Relaxed structures: I-42d AgInSe2(101) on I-42d CuBSe2(101)

3 cells of AgInSe2(101) on 4 of CuBSe2(101), with [010] along [11-1]; the film is strained by −0.5% and −4.5% in the plane and +2.8% along its normal. The learned potential PET-MAD placed the film on the substrate, for up to three pairs of terminations. DFT then relaxed up to 6 Å on each side of the interface, with the rest of the substrate held and the rest of the film rigid, and the same atoms of each slab alone.

The interface (30 Ag, 32 B, 32 Cu, 30 In and 124 Se atoms), relaxed in r2SCAN+rVV10:
248
Lattice="-2.6367 5.4954 0 -18.4566 -5.4954 0 0 0 60.48" pbc="T T F"
Se -17.174 0.525 7.576
Se -11.901 0.525 7.576
Se -6.628 0.525 7.576
Se -1.355 0.525 7.576
Se -20.003 -1.684 8.274
Se -14.73 -1.684 8.274
Se -9.457 -1.684 8.274
Se -6.82 3.812 8.274
B -15.53 -3.503 8.46
B -12.894 1.992 8.46
B -7.62 1.992 8.46
B -2.347 1.992 8.46
B -15.828 -0.084 8.994
B -10.555 -0.084 8.994
B -5.281 -0.084 8.994
B -2.644 5.412 8.994
Se -17.219 -3.863 9.389
Se -14.583 1.632 9.389
Se -9.309 1.632 9.389
Se -4.036 1.632 9.389
Cu -18.515 -2.024 10.122
Cu -13.241 -2.025 10.122
Cu -7.968 -2.025 10.122
Cu -5.331 3.471 10.122
Se -16.889 -0.426 10.748
Se -11.615 -0.426 10.748
Se -6.342 -0.426 10.748
Se -3.705 5.069 10.748
Cu -15.816 -4.206 11.281
Cu -13.18 1.29 11.281
Cu -7.906 1.29 11.281
Cu -2.633 1.29 11.281
Se -19.777 -2.399 12.097
Se -14.504 -2.399 12.097
Se -9.231 -2.399 12.097
Se -6.594 3.096 12.097
B -15.822 -0.838 12.473
B -10.549 -0.838 12.473
B -5.276 -0.838 12.473
B -2.639 4.658 12.473
Se -17.381 -4.635 13.04
Se -14.745 0.86 13.04
Se -9.472 0.86 13.04
Se -4.198 0.86 13.04
B -18.457 -2.945 13.619
B -13.183 -2.945 13.619
B -10.547 2.55 13.619
B -5.273 2.55 13.619
Se -17.138 -1.372 13.984
Se -11.865 -1.372 13.984
Se -6.592 -1.372 13.984
Se -3.955 4.124 13.984
Cu -18.457 0.435 14.775
Cu -13.183 0.435 14.775
Cu -7.91 0.435 14.775
Cu -2.637 0.435 14.775
Se -14.258 -3.37 15.354
Se -11.622 2.125 15.354
Se -6.348 2.125 15.354
Se -1.075 2.125 15.354
Cu -15.82 -1.68 15.932
Cu -10.547 -1.68 15.932
Cu -7.91 3.815 15.932
Cu -2.637 3.815 15.932
Se -19.775 0.127 16.724
Se -14.502 0.127 16.724
Se -9.228 0.127 16.724
Se -3.955 0.127 16.724
B -18.457 -3.795 17.089
B -13.183 -3.795 17.089
B -10.547 1.7 17.089
B -5.273 1.7 17.089
Se -17.381 -2.105 17.667
Se -12.108 -2.105 17.667
Se -9.472 3.39 17.667
Se -4.198 3.39 17.667
B -18.457 -0.415 18.246
B -13.183 -0.415 18.246
B -7.91 -0.415 18.246
B -2.637 -0.415 18.246
Se -17.138 1.159 18.61
Se -11.865 1.159 18.61
Se -6.592 1.158 18.61
Se -1.318 1.159 18.61
Cu -15.82 -2.53 19.402
Cu -10.547 -2.53 19.402
Cu -7.91 2.965 19.402
Cu -2.637 2.965 19.402
Se -19.57 -0.821 19.959
Se -14.247 -0.843 19.995
Se -8.986 -0.845 19.989
Se -3.722 -0.818 19.969
Cu -18.535 -4.65 20.638
Cu -15.865 0.797 20.584
Cu -10.591 0.8 20.569
Cu -5.297 0.849 20.571
Se -11.877 -2.885 21.278
Se -17.161 -2.831 21.314
Se -9.267 2.614 21.318
Se -3.987 2.683 21.309
B -18.505 -1.288 21.673
B -13.152 -1.311 21.718
B -7.913 -1.299 21.726
B -5.299 4.236 21.701
Se -17.473 0.405 22.276
Se -12.085 0.371 22.344
Se -6.829 0.394 22.311
Se -1.644 0.443 22.405
B -13.277 2.038 22.827
B -7.963 2.085 22.826
B -15.888 -3.371 22.861
B -2.746 2.205 22.875
Se -14.479 -1.858 23.236
Se -19.793 -1.799 23.208
Se -9.323 -1.832 23.221
Se -6.65 3.687 23.16
Cu -15.702 0.071 23.646
Cu -18.277 -5.309 23.862
Cu -5.172 0.148 23.991
Cu -10.497 0.124 24.112
Se -14.227 1.599 24.549
Se -16.725 -3.71 24.669
Se -8.652 1.536 24.709
Se -3.628 1.84 24.707
Cu -10.542 2.745 24.757
Cu -12.92 -2.013 25.011
Cu -18.31 -2.139 25.068
Cu -5.435 3.239 25.215
Ag -6.896 -0.324 25.97
Ag -3.167 4.057 26.288
Se -11.244 -1.013 26.382
Se -4.427 -1.061 26.53
Ag -15.033 -4.118 26.65
Ag -13.489 0.092 26.636
Se -19.091 -0.928 26.832
Ag -10.813 1.433 27.222
Ag -3.669 1.258 27.548
Se -8.275 0.711 28.038
Se -1.161 0.68 27.969
Se -15.465 0.89 28.026
In -11.633 -2.351 28.619
In -18.557 -2.548 28.694
In -7.249 3.014 28.659
Se -16.072 -3.087 29.194
Se -11.842 2.498 29.333
Se -4.818 2.528 29.414
In -15.213 -0.819 30.042
In -8.079 -0.804 30.112
In -3.624 4.731 30.093
Se -12.732 -1.268 30.69
Se -5.645 -1.326 30.726
Se -19.661 -1.353 30.752
Ag -16.017 -4.5 31.485
Ag -11.623 0.996 31.485
Ag -4.592 0.996 31.485
Se -16.204 0.32 32.151
Se -9.173 0.32 32.151
Se -2.142 0.32 32.151
Ag -19.598 -2.84 32.827
Ag -12.566 -2.84 32.827
Ag -8.172 2.656 32.827
Se -17.169 -3.492 33.605
Se -12.774 2.004 33.605
Se -5.743 2.004 33.605
In -16.096 -1.232 34.224
In -9.065 -1.232 34.224
In -4.67 4.264 34.224
Se -13.687 -1.795 34.951
Se -6.656 -1.795 34.951
Se -2.262 3.7 34.951
In -17.011 -5.053 35.67
In -12.616 0.443 35.67
In -5.585 0.443 35.67
Se -17.22 -0.142 36.292
Se -10.189 -0.142 36.292
Se -3.158 -0.142 36.292
Ag -13.584 -3.329 37.075
Ag -9.189 2.166 37.075
Ag -2.158 2.166 37.075
Se -18.165 -4.005 37.741
Se -13.77 1.49 37.741
Se -6.739 1.49 37.741
Ag -17.164 -1.669 38.417
Ag -10.133 -1.669 38.417
Ag -5.738 3.826 38.417
Se -14.735 -2.321 39.195
Se -10.34 3.174 39.195
Se -3.309 3.174 39.195
In -20.693 -0.061 39.814
In -13.662 -0.061 39.814
In -6.631 -0.061 39.814
Se -18.284 -0.625 40.541
Se -11.253 -0.625 40.541
Se -4.222 -0.625 40.541
In -14.577 -3.882 41.26
In -10.182 1.613 41.26
In -3.151 1.613 41.26
Se -14.786 1.028 41.882
Se -7.755 1.028 41.882
Se -0.724 1.028 41.882
Ag -18.181 -2.158 42.665
Ag -11.15 -2.159 42.665
Ag -6.755 3.337 42.665
Se -15.731 -2.834 43.331
Se -11.337 2.661 43.331
Se -4.306 2.661 43.331
Ag -14.73 -0.498 44.007
Ag -7.699 -0.498 44.007
Ag -3.304 4.997 44.007
Se -19.332 -1.15 44.785
Se -12.301 -1.15 44.785
Se -5.27 -1.15 44.785
In -15.623 -4.386 45.404
In -11.228 1.109 45.404
In -4.197 1.109 45.404
Se -15.851 0.546 46.131
Se -8.82 0.546 46.131
Se -1.788 0.546 46.131
In -19.174 -2.712 46.85
In -12.143 -2.712 46.85
In -7.748 2.784 46.85
Se -16.747 -3.296 47.472
Se -12.352 2.199 47.472
Se -5.321 2.199 47.472
Ag -15.667 -1.008 48.296
Ag -8.636 -1.008 48.296
Ag -4.242 4.487 48.296
Se -20.229 -1.647 48.945
Se -13.198 -1.647 48.945
Se -6.167 -1.647 48.945
Ag -16.898 -4.679 49.678
Ag -12.504 0.817 49.678
Ag -5.473 0.816 49.678
Se -16.957 0.208 50.23
Se -9.926 0.208 50.23
Se -2.895 0.208 50.23
In -12.997 -3.177 51.066
In -8.603 2.319 51.066
In -1.572 2.319 51.066
In -16.317 -1.789 51.657
In -9.285 -1.79 51.657
In -4.891 3.706 51.657
Se -17.74 -3.866 52
Se -13.345 1.629 52
Se -6.314 1.629 52
Se -14.162 -1.846 52.915
Se -7.131 -1.846 52.915
Se -2.737 3.649 52.915

The strained slab of I-42d AgInSe2(101) alone (30 Ag, 30 In and 60 Se atoms), relaxed in r2SCAN+rVV10:
120
Lattice="-2.6367 5.4954 0 -18.4566 -5.4954 0 0 0 40.32" pbc="T T F"
Se -18.552 -1.296 6.808
Se -11.524 -1.298 6.805
Se -4.494 -1.298 6.806
Ag -20.673 -0.282 7.549
Ag -13.643 -0.28 7.547
Ag -6.615 -0.284 7.548
Ag -18.13 0.807 8.212
Ag -11.1 0.806 8.208
Ag -4.067 0.806 8.207
Se -15.497 0.871 8.712
Se -8.467 0.868 8.712
Se -1.436 0.869 8.712
In -18.632 -2.36 9.137
In -11.601 -2.358 9.135
In -7.208 3.136 9.136
Se -16.236 -2.966 9.968
Se -11.842 2.527 9.966
Se -4.812 2.528 9.966
In -15.078 -0.756 10.7
In -8.048 -0.758 10.698
In -3.655 4.738 10.699
Se -19.674 -1.313 11.294
Se -12.643 -1.313 11.293
Se -5.613 -1.312 11.294
Ag -16.026 -4.487 12.085
Ag -11.632 1.008 12.085
Ag -4.601 1.008 12.085
Se -16.213 0.332 12.751
Se -9.182 0.332 12.751
Se -2.151 0.332 12.751
Ag -19.606 -2.827 13.427
Ag -12.575 -2.827 13.427
Ag -8.181 2.668 13.427
Se -17.177 -3.479 14.205
Se -12.783 2.016 14.205
Se -5.752 2.016 14.205
In -16.104 -1.219 14.824
In -9.073 -1.219 14.824
In -4.679 4.276 14.824
Se -13.696 -1.783 15.551
Se -6.665 -1.783 15.551
Se -2.27 3.713 15.551
In -17.019 -5.04 16.27
In -12.625 0.455 16.27
In -5.593 0.455 16.27
Se -17.229 -0.13 16.892
Se -10.197 -0.13 16.892
Se -3.166 -0.13 16.892
Ag -13.592 -3.317 17.675
Ag -9.198 2.179 17.675
Ag -2.167 2.179 17.675
Se -18.173 -3.993 18.341
Se -13.779 1.503 18.341
Se -6.748 1.503 18.341
Ag -17.172 -1.657 19.017
Ag -10.141 -1.657 19.017
Ag -5.747 3.839 19.017
Se -14.743 -2.308 19.795
Se -10.349 3.187 19.795
Se -3.318 3.187 19.795
In -20.701 -0.049 20.414
In -13.67 -0.049 20.414
In -6.639 -0.049 20.414
Se -18.293 -0.612 21.141
Se -11.262 -0.612 21.141
Se -4.231 -0.612 21.141
In -14.585 -3.87 21.86
In -10.191 1.626 21.86
In -3.16 1.626 21.86
Se -14.795 1.041 22.482
Se -7.763 1.041 22.482
Se -0.733 1.041 22.482
Ag -18.189 -2.146 23.265
Ag -11.158 -2.146 23.265
Ag -6.764 3.349 23.265
Se -15.739 -2.822 23.931
Se -11.345 2.674 23.931
Se -4.314 2.673 23.931
Ag -14.738 -0.486 24.607
Ag -7.707 -0.486 24.607
Ag -3.313 5.009 24.607
Se -19.341 -1.138 25.385
Se -12.31 -1.138 25.385
Se -5.279 -1.138 25.385
In -15.631 -4.373 26.004
In -11.236 1.122 26.004
In -4.205 1.122 26.004
Se -15.859 0.559 26.731
Se -8.828 0.559 26.731
Se -1.797 0.558 26.731
In -19.182 -2.699 27.45
In -12.151 -2.699 27.45
In -7.757 2.796 27.45
Se -16.755 -3.284 28.072
Se -12.361 2.212 28.072
Se -5.33 2.212 28.072
Ag -15.676 -0.996 28.896
Ag -8.645 -0.996 28.896
Ag -4.25 4.5 28.896
Se -20.237 -1.634 29.545
Se -13.206 -1.634 29.545
Se -6.175 -1.634 29.545
Ag -16.907 -4.666 30.278
Ag -12.512 0.829 30.278
Ag -5.481 0.829 30.278
Se -16.966 0.22 30.83
Se -9.935 0.22 30.83
Se -2.904 0.22 30.83
In -13.006 -3.164 31.666
In -8.611 2.331 31.666
In -1.58 2.331 31.666
In -16.325 -1.777 32.257
In -9.294 -1.777 32.257
In -4.899 3.718 32.257
Se -17.748 -3.854 32.6
Se -13.354 1.642 32.6
Se -6.323 1.641 32.6
Se -14.171 -1.834 33.515
Se -7.14 -1.834 33.515
Se -2.745 3.662 33.515

The interface (30 Ag, 32 B, 32 Cu, 30 In and 124 Se atoms), relaxed in r2SCAN+rVV10:
248
Lattice="-2.6367 5.4954 0 -18.4566 -5.4954 0 0 0 60.48" pbc="T T F"
Se -17.174 0.525 7.57
Se -11.901 0.525 7.57
Se -6.628 0.525 7.57
Se -1.355 0.525 7.57
Se -20.003 -1.684 8.268
Se -14.73 -1.684 8.268
Se -9.457 -1.684 8.268
Se -6.82 3.812 8.268
B -15.53 -3.503 8.454
B -12.894 1.992 8.454
B -7.62 1.992 8.454
B -2.347 1.992 8.454
B -15.828 -0.084 8.988
B -10.555 -0.084 8.988
B -5.281 -0.084 8.988
B -2.644 5.412 8.988
Se -17.219 -3.863 9.383
Se -14.583 1.632 9.383
Se -9.309 1.632 9.383
Se -4.036 1.632 9.383
Cu -18.515 -2.024 10.116
Cu -13.241 -2.025 10.116
Cu -7.968 -2.025 10.116
Cu -5.331 3.471 10.116
Se -16.889 -0.426 10.742
Se -11.615 -0.426 10.742
Se -6.342 -0.426 10.742
Se -3.705 5.069 10.742
Cu -15.816 -4.206 11.275
Cu -13.18 1.29 11.275
Cu -7.906 1.29 11.275
Cu -2.633 1.29 11.275
Se -19.777 -2.399 12.091
Se -14.504 -2.399 12.091
Se -9.231 -2.399 12.091
Se -6.594 3.096 12.091
B -15.822 -0.838 12.467
B -10.549 -0.838 12.467
B -5.276 -0.838 12.467
B -2.639 4.658 12.467
Se -17.381 -4.635 13.034
Se -14.745 0.86 13.034
Se -9.472 0.86 13.034
Se -4.198 0.86 13.034
B -18.457 -2.945 13.613
B -13.183 -2.945 13.613
B -10.547 2.55 13.613
B -5.273 2.55 13.613
Se -17.138 -1.372 13.978
Se -11.865 -1.372 13.978
Se -6.592 -1.372 13.978
Se -3.955 4.124 13.978
Cu -18.457 0.435 14.769
Cu -13.183 0.435 14.769
Cu -7.91 0.435 14.769
Cu -2.637 0.435 14.769
Se -14.258 -3.37 15.348
Se -11.622 2.125 15.348
Se -6.348 2.125 15.348
Se -1.075 2.125 15.348
Cu -15.82 -1.68 15.926
Cu -10.547 -1.68 15.926
Cu -7.91 3.815 15.926
Cu -2.637 3.815 15.926
Se -19.775 0.127 16.718
Se -14.502 0.127 16.718
Se -9.228 0.127 16.718
Se -3.955 0.127 16.718
B -18.457 -3.795 17.083
B -13.183 -3.795 17.083
B -10.547 1.7 17.083
B -5.273 1.7 17.083
Se -17.381 -2.105 17.661
Se -12.108 -2.105 17.661
Se -9.472 3.39 17.661
Se -4.198 3.39 17.661
B -18.457 -0.415 18.239
B -13.183 -0.415 18.239
B -7.91 -0.415 18.239
B -2.637 -0.415 18.239
Se -17.138 1.159 18.604
Se -11.865 1.159 18.604
Se -6.592 1.158 18.604
Se -1.318 1.159 18.604
Cu -15.82 -2.53 19.396
Cu -10.547 -2.53 19.396
Cu -7.91 2.965 19.396
Cu -2.637 2.965 19.396
Se -19.572 -0.82 19.902
Se -3.68 -0.864 20.032
Se -14.288 -0.807 19.952
Se -8.974 -0.84 20.012
Cu -18.497 -4.668 20.565
Cu -5.352 0.756 20.598
Cu -15.862 0.868 20.58
Cu -10.556 0.854 20.575
Se -17.19 -2.805 21.244
Se -11.913 -2.797 21.273
Se -3.956 2.54 21.294
Se -9.218 2.645 21.396
B -18.495 -1.251 21.588
B -13.229 -1.229 21.68
B -7.925 -1.291 21.785
B -5.2 4.144 21.766
Se -17.52 0.471 22.218
Se -12.172 0.464 22.299
Se -1.436 0.307 22.379
Se -6.833 0.358 22.428
B -15.992 -3.326 22.815
B -13.31 2.13 22.822
B -2.569 2.054 22.764
B -7.93 2.067 22.943
Se -19.777 -1.812 23.054
Se -14.55 -1.76 23.181
Se -9.363 -1.794 23.261
Se -6.529 3.589 23.346
Cu -15.746 0.174 23.599
Cu -5.139 -0.03 24.077
Cu -10.712 0.055 24.133
Cu -20.966 -0.031 24.31
Se -3.439 1.656 24.528
Se -14.498 1.893 24.523
Se -16.741 -3.757 24.605
Se -9.039 1.721 24.676
Cu -12.773 -1.462 24.845
Cu -18.569 -2.436 25.06
Cu -10.919 3.01 25.212
Cu -5.138 3.113 25.213
Se -20.172 -1.27 26.338
Se -11.928 0.135 26.311
Se -5.569 0.282 26.412
In -1.396 0.984 26.356
In -14.483 0.401 26.772
In -7.999 0.657 26.885
Se -15.94 -1.666 27.155
Se -4.847 4.053 27.342
Se -8.709 -1.809 27.413
In -11.121 -1.427 28.215
In -18.327 -1.245 28.175
In -4.568 -1.141 28.312
Se -12.556 -3.486 28.658
Se -19.355 -3.576 28.813
Se -8.243 2.09 29.003
Ag -3.354 2.879 29.262
Ag -15.047 -2.619 29.381
Ag -10.764 2.439 29.717
Se -11.734 0.114 30.216
Se -18.456 0.416 30.164
Se -4.416 0.534 30.275
Ag -14.222 1.016 30.848
Ag -6.894 0.894 30.911
Ag -18.292 -4.646 30.953
Se -15.091 -1.351 31.663
Se -8.06 -1.351 31.663
Se -3.665 4.144 31.663
In -17.523 -0.778 32.282
In -10.492 -0.778 32.282
In -3.461 -0.777 32.282
Se -18.589 -3.012 33.009
Se -11.558 -3.012 33.009
Se -7.164 2.483 33.009
In -13.972 -2.451 33.728
In -9.578 3.045 33.728
In -2.547 3.045 33.728
Se -17.67 0.782 34.35
Se -10.639 0.782 34.35
Se -3.608 0.782 34.35
Ag -17.458 -4.052 35.133
Ag -13.064 1.444 35.133
Ag -6.033 1.444 35.133
Se -14.068 -0.894 35.799
Se -7.037 -0.894 35.799
Se -2.642 4.602 35.799
Ag -16.515 -0.216 36.475
Ag -9.484 -0.216 36.475
Ag -2.453 -0.216 36.475
Se -17.525 -2.522 37.253
Se -10.493 -2.522 37.253
Se -6.099 2.974 37.253
In -19.957 -1.948 37.872
In -12.926 -1.948 37.872
In -8.532 3.547 37.872
Se -16.629 1.313 38.599
Se -9.598 1.313 38.599
Se -2.566 1.313 38.599
In -16.406 -3.621 39.318
In -12.012 1.874 39.318
In -4.981 1.874 39.318
Se -20.104 -0.388 39.94
Se -13.073 -0.388 39.94
Se -6.042 -0.388 39.94
Ag -15.498 0.273 40.723
Ag -8.466 0.273 40.723
Ag -1.435 0.273 40.723
Se -16.502 -2.064 41.389
Se -9.471 -2.064 41.389
Se -5.076 3.431 41.389
Ag -18.949 -1.387 42.065
Ag -11.917 -1.387 42.065
Ag -4.886 -1.387 42.065
Se -12.927 -3.692 42.843
Se -8.533 1.803 42.843
Se -1.502 1.803 42.843
In -15.36 -3.119 43.462
In -10.965 2.377 43.462
In -3.934 2.377 43.462
Se -19.062 0.142 44.189
Se -12.031 0.142 44.189
Se -5 0.142 44.189
In -14.446 0.704 44.908
In -7.414 0.704 44.908
In -0.383 0.704 44.908
Se -15.507 -1.559 45.53
Se -8.476 -1.559 45.53
Se -4.081 3.936 45.53
Ag -17.931 -0.897 46.313
Ag -10.9 -0.897 46.313
Ag -3.869 -0.897 46.313
Se -18.936 -3.235 46.979
Se -11.904 -3.235 46.979
Se -7.51 2.261 46.979
Ag -14.351 -2.557 47.655
Ag -9.957 2.938 47.655
Ag -2.926 2.938 47.655
Se -18.005 0.618 48.443
Se -10.974 0.618 48.443
Se -3.942 0.618 48.443
In -17.805 -4.322 49.033
In -13.411 1.173 49.033
In -6.38 1.174 49.033
Se -14.568 -1.036 49.77
Se -7.537 -1.036 49.77
Se -3.143 4.459 49.77
In -16.965 -0.429 50.601
In -9.934 -0.429 50.601
In -2.903 -0.429 50.601
Se -18.224 -2.697 51.022
Se -11.192 -2.697 51.022
Se -6.798 2.798 51.022
Ag -13.826 -2.76 51.526
Ag -9.431 2.736 51.526
Ag -2.4 2.736 51.526
Ag -16.37 -3.847 52.189
Ag -11.975 1.648 52.189
Ag -4.944 1.648 52.189
Se -16.885 0.634 52.93
Se -9.854 0.634 52.93
Se -2.823 0.634 52.93

The strained slab of I-42d AgInSe2(101) alone (30 Ag, 30 In and 60 Se atoms), relaxed in r2SCAN+rVV10:
120
Lattice="-2.6367 5.4954 0 -18.4566 -5.4954 0 0 0 40.32" pbc="T T F"
Se -19.563 0.076 6.803
Se -12.529 0.079 6.803
Se -5.5 0.081 6.806
Se -16.102 -1.937 7.726
Se -9.068 -1.935 7.73
Se -4.678 3.56 7.726
In -14.684 0.14 8.065
In -7.653 0.145 8.07
In -0.623 0.14 8.068
In -18.394 -1.246 8.656
In -11.363 -1.247 8.655
In -4.333 -1.244 8.659
Se -12.69 -3.354 9.486
Se -8.296 2.144 9.493
Se -1.261 2.142 9.492
Ag -15.272 -2.741 10.056
Ag -10.881 2.746 10.06
Ag -3.841 2.756 10.053
Se -18.591 0.287 10.775
Se -11.566 0.283 10.777
Se -4.528 0.29 10.777
Ag -18.422 -4.554 11.431
Ag -14.035 0.946 11.429
Ag -6.998 0.942 11.429
Se -15.099 -1.35 12.249
Se -8.068 -1.35 12.249
Se -3.673 4.145 12.249
In -17.532 -0.776 12.869
In -10.501 -0.776 12.869
In -3.469 -0.776 12.869
Se -18.598 -3.011 13.596
Se -11.566 -3.011 13.596
Se -7.172 2.484 13.596
In -13.981 -2.45 14.315
In -9.586 3.046 14.315
In -2.555 3.046 14.315
Se -17.678 0.783 14.937
Se -10.647 0.783 14.937
Se -3.616 0.783 14.937
Ag -17.466 -4.051 15.72
Ag -13.072 1.445 15.72
Ag -6.041 1.445 15.72
Se -14.076 -0.892 16.385
Se -7.045 -0.893 16.385
Se -2.651 4.603 16.385
Ag -16.523 -0.215 17.062
Ag -9.492 -0.215 17.062
Ag -2.461 -0.215 17.062
Se -17.533 -2.521 17.839
Se -10.502 -2.521 17.839
Se -6.107 2.975 17.839
In -19.965 -1.947 18.459
In -12.934 -1.947 18.459
In -8.54 3.548 18.459
Se -16.637 1.314 19.186
Se -9.606 1.314 19.186
Se -2.575 1.314 19.186
In -16.415 -3.62 19.905
In -12.02 1.875 19.905
In -4.989 1.875 19.905
Se -20.112 -0.387 20.527
Se -13.081 -0.387 20.527
Se -6.05 -0.387 20.527
Ag -15.506 0.274 21.31
Ag -8.475 0.274 21.31
Ag -1.444 0.274 21.31
Se -16.51 -2.063 21.975
Se -9.479 -2.063 21.975
Se -5.084 3.432 21.975
Ag -18.957 -1.385 22.652
Ag -11.926 -1.385 22.652
Ag -4.895 -1.385 22.652
Se -12.936 -3.691 23.429
Se -8.541 1.804 23.429
Se -1.51 1.804 23.429
In -15.368 -3.118 24.049
In -10.974 2.378 24.049
In -3.943 2.378 24.049
Se -19.071 0.143 24.776
Se -12.04 0.143 24.776
Se -5.009 0.143 24.776
In -14.454 0.705 25.495
In -7.423 0.705 25.495
In -0.392 0.705 25.495
Se -15.515 -1.558 26.117
Se -8.484 -1.558 26.117
Se -4.089 3.938 26.117
Ag -17.94 -0.896 26.9
Ag -10.909 -0.896 26.9
Ag -3.877 -0.896 26.9
Se -18.944 -3.234 27.565
Se -11.913 -3.234 27.565
Se -7.518 2.262 27.565
Ag -14.36 -2.556 28.242
Ag -9.965 2.939 28.242
Ag -2.934 2.939 28.242
Se -18.013 0.619 29.029
Se -10.982 0.619 29.029
Se -3.951 0.619 29.029
In -17.813 -4.321 29.62
In -13.419 1.175 29.62
In -6.388 1.175 29.62
Se -14.576 -1.035 30.356
Se -7.545 -1.035 30.356
Se -3.151 4.46 30.356
In -16.973 -0.428 31.188
In -9.942 -0.428 31.188
In -2.911 -0.428 31.188
Se -18.232 -2.696 31.609
Se -11.201 -2.696 31.609
Se -6.806 2.799 31.609
Ag -13.834 -2.759 32.112
Ag -9.44 2.737 32.112
Ag -2.409 2.737 32.112
Ag -16.378 -3.846 32.775
Ag -11.984 1.649 32.775
Ag -4.953 1.649 32.775
Se -16.894 0.635 33.517
Se -9.863 0.635 33.517
Se -2.832 0.635 33.517
